Relaxed structures from a DFT study of Co at the (11-23)[1-100] symmetric tilt grain boundary in hcp Ru

They can include metastable forms and reference structures, such as a clean host or a free molecule. Learned potentials proposed many of the starting structures, and made any amorphous part.

A periodic cell (CoRu155, net moment 1.9 μB), relaxed in r2SCAN with the first 21 atoms held:
156
Lattice="7.0255 -5.8839 0 7.0255 5.8839 0 0 0 26.038" pbc="T T T"
Ru 4.684 -3.165 0
Ru 9.367 -3.165 0
Ru 7.025 2.719 0
Ru 1.209 0.243 0.578
Ru 5.892 0.243 0.578
Ru 10.576 0.243 0.578
Ru 6.915 -2.147 1.208
Ru 4.573 3.737 1.208
Ru 9.257 3.737 1.208
Ru 6.079 -4.632 1.687
Ru 3.737 1.252 1.687
Ru 8.42 1.252 1.687
Ru 7.972 -4.632 24.351
Ru 5.631 1.252 24.351
Ru 10.314 1.252 24.351
Ru 7.135 -2.147 24.83
Ru 4.794 3.737 24.83
Ru 9.478 3.737 24.83
Ru 3.475 0.243 25.46
Ru 8.159 0.243 25.46
Ru 12.842 0.243 25.46
Ru 4.516 -1.292 2.037
Ru 9.199 -1.291 2.038
Ru 6.858 4.593 2.036
Ru 8.399 -3.757 2.561
Ru 6.057 2.127 2.562
Ru 10.74 2.126 2.562
Ru 2.164 -0.334 3.084
Ru 6.848 -0.332 3.083
Ru 11.531 -0.332 3.084
Ru 6.058 -2.785 3.598
Ru 3.716 3.099 3.6
Ru 8.399 3.099 3.599
Ru 6.855 -5.276 4.082
Ru 4.514 0.61 4.082
Ru 9.197 0.61 4.082
Ru 3.72 -1.872 4.545
Ru 8.403 -1.875 4.546
Ru 6.061 4.008 4.546
Ru 2.156 1.544 5.037
Ru 6.841 1.545 5.037
Ru 11.523 1.544 5.037
Ru 1.381 -0.925 5.535
Ru 6.064 -0.926 5.534
Ru 10.748 -0.93 5.539
Ru 6.846 -3.404 6.025
Ru 4.505 2.481 6.028
Ru 9.188 2.477 6.026
Ru 3.713 0.003 6.515
Ru 8.396 -0.002 6.516
Ru 13.079 -0.001 6.514
Ru 4.503 -2.477 7.005
Ru 9.187 -2.478 7.005
Ru 6.843 3.403 7.006
Ru 1.375 0.928 7.492
Ru 6.059 0.927 7.497
Ru 10.744 0.928 7.496
Ru 2.15 -1.533 7.997
Ru 6.835 -1.542 7.989
Ru 11.513 -1.544 7.999
Ru 6.055 -4.012 8.479
Ru 3.712 1.868 8.494
Ru 8.394 1.876 8.486
Ru 4.508 -0.608 8.949
Ru 9.186 -0.61 8.949
Ru 6.847 5.276 8.949
Ru 3.708 -3.097 9.427
Ru 8.392 -3.089 9.439
Ru 6.043 2.785 9.433
Ru 2.153 0.332 9.935
Ru 11.534 0.332 9.944
Ru 6.825 0.326 9.954
Ru 6.044 -2.133 10.477
Ru 10.708 -2.127 10.486
Ru 8.389 3.76 10.465
Ru 6.818 -4.606 10.973
Ru 4.479 1.297 11.013
Ru 9.195 1.297 10.988
Ru 3.712 -1.24 11.333
Ru 8.393 -1.242 11.331
Ru 6.064 4.626 11.345
Ru 4.547 -3.733 11.819
Co 9.217 -3.741 11.76
Ru 6.912 2.147 11.815
Ru 10.574 -0.256 12.422
Ru 1.23 -0.194 12.43
Ru 5.889 -0.248 12.428
Ru 7.086 -2.753 13.027
Ru 9.343 3.168 13.007
Ru 4.722 3.159 13.062
Ru 3.484 -0.26 13.614
Ru 8.149 -0.257 13.614
Ru 12.843 -0.252 13.601
Ru 4.81 -3.735 14.218
Ru 9.513 -3.741 14.157
Ru 7.143 2.145 14.232
Ru 5.664 -1.264 14.692
Ru 10.329 -1.252 14.692
Ru 7.978 4.638 14.699
Ru 7.207 -4.6 15.041
Ru 4.872 1.278 15.048
Ru 9.547 1.288 15.044
Ru 3.32 -2.128 15.57
Ru 8.019 -2.146 15.56
Ru 5.662 3.754 15.585
Ru 2.524 0.333 16.083
Ru 7.215 0.325 16.102
Ru 11.895 0.332 16.097
Ru 5.659 -3.1 16.612
Ru 10.335 -3.103 16.59
Ru 8.002 2.787 16.609
Ru 4.862 -0.615 17.088
Ru 9.543 -0.612 17.089
Ru 7.201 5.274 17.094
Ru 7.993 -4.014 17.552
Ru 5.65 1.866 17.554
Ru 10.337 1.87 17.555
Ru 11.893 -1.552 18.045
Ru 2.531 -1.544 18.045
Ru 7.215 -1.548 18.045
Ru 3.304 0.924 18.537
Ru 7.988 0.924 18.544
Ru 12.671 0.922 18.544
Ru 4.862 -2.481 19.034
Ru 9.547 -2.483 19.029
Ru 7.204 3.402 19.033
Ru 0.969 -0.002 19.525
Ru 5.652 -0.002 19.524
Ru 10.335 0 19.524
Ru 7.203 -3.408 20.014
Ru 4.86 2.476 20.013
Ru 9.544 2.478 20.014
Ru 3.303 -0.928 20.504
Ru 7.986 -0.929 20.504
Ru 12.669 -0.929 20.504
Ru 2.527 1.541 20.999
Ru 7.21 1.541 21
Ru 11.894 1.54 21
Ru 5.647 -1.876 21.493
Ru 10.331 -1.875 21.492
Ru 7.989 4.008 21.493
Ru 7.195 -5.276 21.957
Ru 4.854 0.607 21.957
Ru 9.537 0.607 21.956
Ru 7.993 -2.787 22.44
Ru 5.651 3.098 22.44
Ru 10.335 3.098 22.44
Ru 2.52 -0.332 22.954
Ru 7.204 -0.333 22.954
Ru 11.887 -0.333 22.954
Ru 5.653 -3.758 23.477
Ru 3.311 2.126 23.477
Ru 7.995 2.127 23.477
Ru 4.852 -1.293 24.004
Ru 9.535 -1.293 24.004
Ru 7.193 4.591 24.005

A periodic cell (CoRu155, net moment 2.2 μB), relaxed in r2SCAN with the first 21 atoms held:
156
Lattice="7.0255 -5.8839 0 7.0255 5.8839 0 0 0 26.038" pbc="T T T"
Ru 4.684 -3.165 0
Ru 9.367 -3.165 0
Ru 7.025 2.719 0
Ru 1.209 0.243 0.578
Ru 5.892 0.243 0.578
Ru 10.576 0.243 0.578
Ru 6.915 -2.147 1.208
Ru 4.573 3.737 1.208
Ru 9.257 3.737 1.208
Ru 6.079 -4.632 1.687
Ru 3.737 1.252 1.687
Ru 8.42 1.252 1.687
Ru 7.972 -4.632 24.351
Ru 5.631 1.252 24.351
Ru 10.314 1.252 24.351
Ru 7.135 -2.147 24.83
Ru 4.794 3.737 24.83
Ru 9.478 3.737 24.83
Ru 3.475 0.243 25.46
Ru 8.159 0.243 25.46
Ru 12.842 0.243 25.46
Ru 4.518 -1.294 2.037
Ru 9.203 -1.295 2.038
Ru 6.86 4.589 2.037
Ru 8.401 -3.761 2.561
Ru 6.059 2.123 2.561
Ru 10.742 2.122 2.561
Ru 2.169 -0.337 3.083
Ru 6.853 -0.337 3.083
Ru 11.536 -0.338 3.084
Ru 6.063 -2.794 3.598
Ru 3.722 3.091 3.599
Ru 8.405 3.091 3.598
Ru 6.862 -5.284 4.081
Ru 4.521 0.6 4.081
Ru 9.204 0.601 4.081
Ru 3.727 -1.884 4.546
Ru 8.411 -1.884 4.546
Ru 6.069 4 4.545
Ru 2.166 1.531 5.038
Ru 6.85 1.532 5.038
Ru 11.533 1.534 5.036
Ru 1.389 -0.936 5.534
Ru 6.074 -0.936 5.533
Ru 10.759 -0.937 5.534
Ru 6.857 -3.416 6.022
Ru 4.515 2.464 6.027
Ru 9.199 2.468 6.024
Ru 3.725 -0.013 6.516
Ru 8.41 -0.013 6.515
Ru 13.093 -0.016 6.515
Ru 4.515 -2.493 7.003
Ru 9.201 -2.495 7.005
Ru 6.858 3.388 7.008
Ru 1.392 0.909 7.494
Ru 6.075 0.91 7.495
Ru 10.756 0.908 7.493
Ru 2.163 -1.562 7.996
Ru 6.852 -1.56 7.986
Ru 11.533 -1.563 7.991
Ru 6.069 -4.025 8.48
Ru 3.733 1.849 8.493
Ru 8.411 1.854 8.486
Ru 4.522 -0.63 8.95
Ru 9.205 -0.629 8.947
Ru 6.866 5.258 8.948
Ru 8.406 -3.122 9.431
Ru 6.069 2.765 9.438
Ru 10.743 2.767 9.43
Ru 2.175 0.306 9.941
Ru 6.848 0.308 9.946
Ru 11.536 0.308 9.931
Ru 6.064 -2.162 10.45
Ru 10.738 -2.151 10.469
Ru 8.409 3.735 10.487
Ru 6.855 -4.614 10.988
Ru 4.539 1.268 11.004
Ru 9.197 1.266 11.004
Ru 8.416 -1.282 11.342
Ru 6.066 4.618 11.337
Ru 3.753 -1.262 11.357
Ru 4.576 -3.759 11.804
Ru 9.265 -3.769 11.818
Ru 6.921 2.114 11.823
Co 5.923 -0.313 12.342
Ru 1.198 -0.26 12.428
Ru 10.589 -0.274 12.413
Ru 7.028 -2.739 13.038
Ru 4.678 3.138 13.021
Ru 9.382 3.15 13.033
Ru 3.465 -0.235 13.6
Ru 8.08 -0.245 13.588
Ru 12.835 -0.237 13.601
Ru 4.777 -3.717 14.217
Ru 9.464 -3.72 14.23
Ru 7.118 2.185 14.226
Ru 5.627 -1.219 14.656
Ru 10.297 -1.228 14.688
Ru 7.984 4.657 14.7
Ru 9.514 1.299 15.038
Ru 7.186 -4.578 15.051
Ru 4.832 1.321 15.062
Ru 3.301 -2.116 15.571
Ru 7.977 -2.106 15.567
Ru 5.634 3.779 15.573
Ru 2.507 0.353 16.105
Ru 7.186 0.352 16.089
Ru 11.872 0.351 16.091
Ru 5.64 -3.066 16.595
Ru 10.322 -3.074 16.611
Ru 7.984 2.805 16.613
Ru 4.845 -0.592 17.083
Ru 9.522 -0.592 17.089
Ru 7.181 5.292 17.093
Ru 7.973 -3.995 17.558
Ru 5.636 1.892 17.558
Ru 10.316 1.889 17.552
Ru 2.516 -1.531 18.049
Ru 7.197 -1.528 18.045
Ru 11.88 -1.526 18.049
Ru 3.291 0.936 18.541
Ru 7.972 0.94 18.542
Ru 12.655 0.941 18.541
Ru 4.85 -2.467 19.029
Ru 9.532 -2.466 19.036
Ru 7.191 3.419 19.035
Ru 0.956 0.014 19.524
Ru 5.639 0.013 19.523
Ru 10.322 0.014 19.523
Ru 7.191 -3.394 20.014
Ru 4.849 2.49 20.016
Ru 9.534 2.489 20.014
Ru 3.292 -0.918 20.505
Ru 7.975 -0.917 20.505
Ru 12.659 -0.916 20.506
Ru 2.518 1.552 21.001
Ru 7.201 1.551 21.001
Ru 11.885 1.552 21
Ru 5.639 -1.865 21.493
Ru 10.323 -1.865 21.495
Ru 7.982 4.018 21.494
Ru 7.189 -5.268 21.957
Ru 4.847 0.616 21.955
Ru 9.531 0.616 21.956
Ru 7.987 -2.779 22.44
Ru 5.646 3.105 22.439
Ru 10.329 3.104 22.44
Ru 2.516 -0.327 22.956
Ru 7.2 -0.327 22.956
Ru 11.884 -0.327 22.956
Ru 5.65 -3.753 23.477
Ru 3.308 2.131 23.478
Ru 7.992 2.131 23.477
Ru 4.85 -1.29 24.005
Ru 9.533 -1.29 24.005
Ru 7.192 4.595 24.005

A periodic cell (CoRu155, net moment 2.1 μB), relaxed in r2SCAN with the first 21 atoms held:
156
Lattice="7.0255 -5.8839 0 7.0255 5.8839 0 0 0 26.038" pbc="T T T"
Ru 4.684 -3.165 0
Ru 9.367 -3.165 0
Ru 7.025 2.719 0
Ru 1.209 0.243 0.578
Ru 5.892 0.243 0.578
Ru 10.576 0.243 0.578
Ru 6.915 -2.147 1.208
Ru 4.573 3.737 1.208
Ru 9.257 3.737 1.208
Ru 6.079 -4.632 1.687
Ru 3.737 1.252 1.687
Ru 8.42 1.252 1.687
Ru 7.972 -4.632 24.351
Ru 5.631 1.252 24.351
Ru 10.314 1.252 24.351
Ru 7.135 -2.147 24.83
Ru 4.794 3.737 24.83
Ru 9.478 3.737 24.83
Ru 3.475 0.243 25.46
Ru 8.159 0.243 25.46
Ru 12.842 0.243 25.46
Ru 4.518 -1.293 2.038
Ru 9.202 -1.293 2.036
Ru 6.86 4.59 2.037
Ru 8.4 -3.762 2.564
Ru 6.058 2.125 2.562
Ru 10.741 2.124 2.561
Ru 2.168 -0.333 3.082
Ru 6.851 -0.334 3.084
Ru 11.535 -0.334 3.082
Ru 6.061 -2.789 3.598
Ru 3.72 3.095 3.598
Ru 8.404 3.097 3.598
Ru 6.86 -5.278 4.08
Ru 4.518 0.603 4.082
Ru 9.201 0.605 4.081
Ru 3.724 -1.878 4.545
Ru 8.408 -1.879 4.545
Ru 6.068 4.005 4.545
Ru 2.162 1.54 5.038
Ru 6.848 1.534 5.041
Ru 11.53 1.537 5.036
Ru 1.387 -0.936 5.535
Ru 6.07 -0.932 5.536
Ru 10.755 -0.932 5.533
Ru 6.853 -3.411 6.024
Ru 4.514 2.472 6.022
Ru 9.195 2.472 6.027
Ru 3.723 -0.008 6.513
Ru 8.407 -0.008 6.517
Ru 13.089 -0.005 6.511
Ru 4.511 -2.491 7.009
Ru 9.197 -2.486 7.003
Ru 6.854 3.397 7.009
Ru 1.386 0.924 7.498
Ru 6.072 0.916 7.5
Ru 10.752 0.917 7.491
Ru 2.163 -1.551 7.989
Ru 6.844 -1.553 7.99
Ru 11.527 -1.553 7.985
Ru 6.066 -4.021 8.484
Ru 3.721 1.862 8.48
Ru 8.41 1.857 8.491
Ru 4.517 -0.618 8.947
Ru 6.857 5.262 8.948
Ru 9.191 -0.612 8.962
Ru 3.729 -3.107 9.435
Ru 8.401 -3.101 9.425
Ru 6.045 2.782 9.436
Ru 2.166 0.325 9.94
Ru 6.86 0.321 9.942
Ru 11.533 0.307 9.938
Ru 10.757 -2.153 10.457
Ru 6.066 -2.136 10.47
Ru 8.398 3.749 10.461
Ru 6.854 -4.601 10.987
Ru 4.507 1.268 10.993
Ru 9.188 1.278 10.968
Ru 3.731 -1.267 11.335
Co 8.388 -1.299 11.299
Ru 6.086 4.618 11.339
Ru 4.573 -3.769 11.822
Ru 9.241 -3.728 11.803
Ru 6.923 2.125 11.813
Ru 5.884 -0.261 12.444
Ru 10.527 -0.32 12.374
Ru 1.208 -0.247 12.436
Ru 7.046 -2.712 13.012
Ru 4.688 3.136 13.02
Ru 9.362 3.156 13.02
Ru 8.16 -0.234 13.533
Ru 3.476 -0.234 13.593
Ru 12.79 -0.24 13.592
Ru 4.791 -3.714 14.227
Ru 9.468 -3.728 14.221
Ru 7.13 2.16 14.226
Ru 5.628 -1.246 14.704
Ru 10.319 -1.238 14.683
Ru 7.962 4.643 14.696
Ru 7.18 -4.59 15.04
Ru 9.52 1.303 15.042
Ru 4.846 1.301 15.056
Ru 3.301 -2.12 15.575
Ru 7.988 -2.123 15.568
Ru 5.644 3.764 15.572
Ru 2.51 0.339 16.091
Ru 7.207 0.335 16.076
Ru 11.876 0.341 16.093
Ru 5.646 -3.091 16.614
Ru 10.326 -3.089 16.608
Ru 7.986 2.795 16.61
Ru 4.846 -0.602 17.093
Ru 9.529 -0.605 17.087
Ru 7.185 5.283 17.091
Ru 7.979 -4.001 17.551
Ru 5.641 1.878 17.555
Ru 10.321 1.881 17.555
Ru 2.517 -1.535 18.05
Ru 7.2 -1.535 18.047
Ru 11.885 -1.537 18.048
Ru 3.292 0.933 18.542
Ru 7.976 0.932 18.541
Ru 12.659 0.932 18.545
Ru 4.851 -2.474 19.035
Ru 9.535 -2.474 19.033
Ru 7.193 3.409 19.035
Ru 0.957 0.006 19.524
Ru 5.642 0.005 19.524
Ru 10.325 0.004 19.522
Ru 7.194 -3.4 20.014
Ru 4.852 2.483 20.014
Ru 9.535 2.483 20.014
Ru 3.293 -0.923 20.506
Ru 7.977 -0.922 20.504
Ru 12.661 -0.923 20.506
Ru 2.519 1.547 21.001
Ru 7.204 1.547 21
Ru 11.886 1.546 21.002
Ru 5.641 -1.87 21.494
Ru 10.324 -1.87 21.494
Ru 7.983 4.014 21.495
Ru 7.19 -5.272 21.956
Ru 4.848 0.611 21.956
Ru 9.532 0.611 21.956
Ru 7.988 -2.783 22.44
Ru 5.646 3.1 22.44
Ru 10.33 3.101 22.44
Ru 2.517 -0.33 22.956
Ru 7.201 -0.33 22.955
Ru 11.884 -0.33 22.955
Ru 5.65 -3.755 23.478
Ru 3.309 2.129 23.478
Ru 7.992 2.129 23.477
Ru 4.85 -1.291 24.005
Ru 9.533 -1.292 24.005
Ru 7.192 4.592 24.005

A periodic cell (CoRu155, net moment 1.5 μB), relaxed in r2SCAN with the first 21 atoms held:
156
Lattice="7.0255 -5.8839 0 7.0255 5.8839 0 0 0 26.038" pbc="T T T"
Ru 4.684 -3.165 0
Ru 9.367 -3.165 0
Ru 7.025 2.719 0
Ru 1.209 0.243 0.578
Ru 5.892 0.243 0.578
Ru 10.576 0.243 0.578
Ru 6.915 -2.147 1.208
Ru 4.573 3.737 1.208
Ru 9.257 3.737 1.208
Ru 6.079 -4.632 1.687
Ru 3.737 1.252 1.687
Ru 8.42 1.252 1.687
Ru 7.972 -4.632 24.351
Ru 5.631 1.252 24.351
Ru 10.314 1.252 24.351
Ru 7.135 -2.147 24.83
Ru 4.794 3.737 24.83
Ru 9.478 3.737 24.83
Ru 3.475 0.243 25.46
Ru 8.159 0.243 25.46
Ru 12.842 0.243 25.46
Ru 4.517 -1.292 2.037
Ru 9.2 -1.291 2.036
Ru 6.857 4.595 2.035
Ru 8.4 -3.756 2.561
Ru 6.059 2.13 2.56
Ru 10.741 2.129 2.56
Ru 2.165 -0.329 3.083
Ru 6.851 -0.334 3.085
Ru 11.534 -0.331 3.082
Ru 6.061 -2.786 3.6
Ru 3.72 3.097 3.599
Ru 8.402 3.095 3.6
Ru 6.859 -5.274 4.08
Ru 4.518 0.608 4.08
Ru 9.201 0.61 4.082
Ru 3.725 -1.872 4.544
Ru 8.409 -1.873 4.546
Ru 6.067 4.011 4.543
Ru 2.163 1.544 5.037
Ru 6.844 1.544 5.04
Ru 11.529 1.541 5.037
Ru 1.386 -0.916 5.539
Ru 6.069 -0.925 5.534
Ru 10.752 -0.925 5.531
Ru 6.854 -3.403 6.023
Ru 4.51 2.48 6.022
Ru 9.197 2.483 6.023
Ru 3.72 0 6.512
Ru 8.404 -0.003 6.515
Ru 13.088 -0.001 6.512
Ru 4.511 -2.478 7.004
Ru 9.187 -2.468 7.013
Ru 6.854 3.403 7.004
Ru 1.385 0.935 7.498
Ru 6.059 0.929 7.496
Ru 10.763 0.932 7.495
Ru 2.158 -1.539 7.99
Ru 6.859 -1.539 7.989
Ru 11.526 -1.544 7.986
Ru 6.078 -4.006 8.481
Ru 3.712 1.876 8.485
Ru 8.408 1.872 8.482
Ru 4.514 -0.61 8.939
Ru 9.194 -0.611 8.928
Ru 6.859 5.28 8.941
Ru 3.713 -3.097 9.426
Co 8.39 -3.104 9.402
Ru 6.059 2.789 9.424
Ru 6.844 0.335 9.939
Ru 11.526 0.334 9.932
Ru 2.159 0.344 9.954
Ru 10.733 -2.133 10.447
Ru 6.061 -2.13 10.457
Ru 8.4 3.759 10.464
Ru 6.861 -4.593 10.969
Ru 4.513 1.297 10.989
Ru 9.193 1.283 10.996
Ru 3.746 -1.252 11.326
Ru 8.407 -1.283 11.308
Ru 6.051 4.639 11.329
Ru 4.578 -3.737 11.81
Ru 9.229 -3.71 11.778
Ru 6.913 2.155 11.807
Ru 10.588 -0.256 12.422
Ru 1.207 -0.235 12.433
Ru 5.885 -0.235 12.449
Ru 7.017 -2.722 13.018
Ru 4.692 3.15 13.023
Ru 9.368 3.156 13.014
Ru 3.469 -0.26 13.599
Ru 8.171 -0.254 13.565
Ru 12.84 -0.257 13.605
Ru 9.477 -3.752 14.194
Ru 4.794 -3.747 14.224
Ru 7.138 2.134 14.221
Ru 5.629 -1.26 14.705
Ru 10.314 -1.26 14.695
Ru 7.977 4.627 14.7
Ru 7.191 -4.601 15.049
Ru 4.851 1.28 15.044
Ru 9.531 1.282 15.044
Ru 3.311 -2.135 15.573
Ru 7.998 -2.138 15.568
Ru 5.652 3.748 15.572
Ru 2.517 0.326 16.095
Ru 7.203 0.323 16.091
Ru 11.883 0.324 16.098
Ru 5.646 -3.104 16.611
Ru 10.329 -3.104 16.604
Ru 7.989 2.779 16.608
Ru 4.848 -0.614 17.094
Ru 9.533 -0.616 17.089
Ru 7.19 5.27 17.093
Ru 7.984 -4.015 17.554
Ru 5.643 1.867 17.555
Ru 10.326 1.868 17.558
Ru 2.52 -1.548 18.048
Ru 7.204 -1.548 18.048
Ru 11.888 -1.55 18.048
Ru 3.295 0.922 18.543
Ru 7.98 0.92 18.542
Ru 12.663 0.92 18.545
Ru 4.854 -2.484 19.036
Ru 9.538 -2.484 19.032
Ru 7.196 3.399 19.034
Ru 0.961 -0.004 19.525
Ru 5.645 -0.004 19.524
Ru 10.328 -0.004 19.524
Ru 7.196 -3.409 20.014
Ru 4.854 2.475 20.015
Ru 9.537 2.475 20.015
Ru 3.296 -0.93 20.506
Ru 7.98 -0.931 20.505
Ru 12.664 -0.93 20.506
Ru 2.521 1.54 21.001
Ru 7.205 1.539 21.001
Ru 11.889 1.539 21.002
Ru 5.643 -1.876 21.494
Ru 10.327 -1.876 21.494
Ru 7.985 4.008 21.494
Ru 7.191 -5.278 21.957
Ru 4.85 0.606 21.957
Ru 9.533 0.606 21.957
Ru 7.99 -2.787 22.44
Ru 5.648 3.096 22.44
Ru 10.332 3.097 22.44
Ru 2.518 -0.334 22.955
Ru 7.202 -0.334 22.955
Ru 11.885 -0.334 22.955
Ru 5.651 -3.758 23.478
Ru 3.309 2.126 23.478
Ru 7.993 2.126 23.478
Ru 4.85 -1.293 24.005
Ru 9.534 -1.294 24.005
Ru 7.192 4.591 24.005

A periodic cell (CoRu155, net moment 1.7 μB), relaxed in r2SCAN with the first 21 atoms held:
156
Lattice="7.0255 -5.8839 0 7.0255 5.8839 0 0 0 26.038" pbc="T T T"
Ru 4.684 -3.165 0
Ru 9.367 -3.165 0
Ru 7.025 2.719 0
Ru 1.209 0.243 0.578
Ru 5.892 0.243 0.578
Ru 10.576 0.243 0.578
Ru 6.915 -2.147 1.208
Ru 4.573 3.737 1.208
Ru 9.257 3.737 1.208
Ru 6.079 -4.632 1.687
Ru 3.737 1.252 1.687
Ru 8.42 1.252 1.687
Ru 7.972 -4.632 24.351
Ru 5.631 1.252 24.351
Ru 10.314 1.252 24.351
Ru 7.135 -2.147 24.83
Ru 4.794 3.737 24.83
Ru 9.478 3.737 24.83
Ru 3.475 0.243 25.46
Ru 8.159 0.243 25.46
Ru 12.842 0.243 25.46
Ru 4.518 -1.294 2.036
Ru 9.201 -1.292 2.038
Ru 6.859 4.59 2.035
Ru 8.4 -3.76 2.56
Ru 6.058 2.124 2.56
Ru 10.742 2.125 2.559
Ru 2.167 -0.335 3.083
Ru 6.851 -0.334 3.082
Ru 11.534 -0.334 3.081
Ru 6.06 -2.789 3.597
Ru 3.719 3.09 3.601
Ru 8.404 3.096 3.598
Ru 6.859 -5.282 4.081
Ru 4.518 0.602 4.081
Ru 9.201 0.599 4.082
Ru 3.724 -1.88 4.544
Ru 8.408 -1.881 4.546
Ru 6.065 4.002 4.543
Ru 2.16 1.536 5.038
Ru 6.845 1.537 5.035
Ru 11.528 1.537 5.034
Ru 1.384 -0.933 5.533
Ru 6.071 -0.937 5.533
Ru 10.754 -0.934 5.534
Ru 6.853 -3.413 6.02
Ru 4.512 2.471 6.025
Ru 9.195 2.48 6.027
Ru 3.719 -0.01 6.511
Ru 8.404 -0.007 6.513
Ru 13.087 -0.011 6.511
Ru 4.512 -2.491 7
Ru 9.194 -2.496 7.007
Ru 6.852 3.394 7.001
Ru 1.391 0.925 7.498
Ru 6.068 0.915 7.491
Ru 10.75 0.911 7.492
Ru 6.834 -1.552 7.991
Ru 11.533 -1.553 7.992
Ru 2.159 -1.543 7.995
Ru 6.063 -4.026 8.48
Ru 3.709 1.858 8.483
Ru 8.406 1.859 8.479
Ru 4.508 -0.619 8.941
Ru 9.198 -0.626 8.947
Ru 6.86 5.266 8.945
Ru 3.715 -3.111 9.421
Ru 8.399 -3.12 9.419
Ru 6.058 2.768 9.42
Co 2.171 0.304 9.899
Ru 6.855 0.311 9.936
Ru 11.525 0.319 9.934
Ru 6.063 -2.141 10.461
Ru 10.735 -2.146 10.464
Ru 8.398 3.759 10.473
Ru 6.862 -4.627 10.979
Ru 4.516 1.268 10.986
Ru 9.19 1.277 10.995
Ru 3.698 -1.261 11.311
Ru 8.419 -1.279 11.34
Ru 6.055 4.62 11.33
Ru 9.261 -3.825 11.778
Ru 4.587 -3.739 11.806
Ru 6.899 2.131 11.802
Ru 1.235 -0.292 12.385
Ru 5.889 -0.274 12.418
Ru 10.586 -0.256 12.422
Ru 7.044 -2.741 13.032
Ru 4.695 3.157 13.032
Ru 9.375 3.154 13.026
Ru 3.475 -0.229 13.587
Ru 8.155 -0.237 13.588
Ru 12.845 -0.236 13.594
Ru 4.79 -3.726 14.222
Ru 9.469 -3.711 14.204
Ru 7.133 2.16 14.216
Ru 5.63 -1.242 14.695
Ru 10.317 -1.24 14.698
Ru 7.973 4.647 14.688
Ru 9.533 1.3 15.048
Ru 7.188 -4.575 15.059
Ru 4.85 1.305 15.051
Ru 3.309 -2.116 15.574
Ru 7.993 -2.116 15.574
Ru 5.655 3.767 15.575
Ru 2.515 0.348 16.087
Ru 7.199 0.343 16.092
Ru 11.884 0.343 16.097
Ru 5.645 -3.085 16.611
Ru 10.329 -3.085 16.608
Ru 7.99 2.801 16.606
Ru 4.848 -0.599 17.091
Ru 9.531 -0.599 17.094
Ru 7.193 5.285 17.092
Ru 7.985 -4.001 17.557
Ru 5.642 1.883 17.556
Ru 10.325 1.883 17.556
Ru 2.52 -1.533 18.047
Ru 7.203 -1.533 18.05
Ru 11.888 -1.535 18.049
Ru 3.295 0.935 18.542
Ru 7.978 0.934 18.544
Ru 12.662 0.934 18.544
Ru 4.854 -2.472 19.036
Ru 9.538 -2.471 19.035
Ru 7.197 3.412 19.034
Ru 0.961 0.008 19.525
Ru 5.644 0.008 19.525
Ru 10.329 0.008 19.526
Ru 7.196 -3.398 20.016
Ru 4.854 2.485 20.015
Ru 9.537 2.485 20.015
Ru 3.295 -0.921 20.505
Ru 7.979 -0.921 20.506
Ru 12.663 -0.921 20.506
Ru 2.522 1.548 21.001
Ru 7.205 1.548 21.002
Ru 11.889 1.548 21.002
Ru 5.642 -1.868 21.495
Ru 10.326 -1.868 21.495
Ru 7.984 4.016 21.495
Ru 7.191 -5.271 21.957
Ru 4.849 0.613 21.957
Ru 9.533 0.613 21.957
Ru 7.99 -2.782 22.441
Ru 5.648 3.102 22.44
Ru 10.332 3.102 22.44
Ru 2.518 -0.329 22.955
Ru 7.202 -0.329 22.956
Ru 11.886 -0.329 22.956
Ru 5.651 -3.754 23.477
Ru 3.309 2.129 23.478
Ru 7.993 2.129 23.478
Ru 4.851 -1.291 24.006
Ru 9.534 -1.291 24.006
Ru 7.192 4.593 24.006
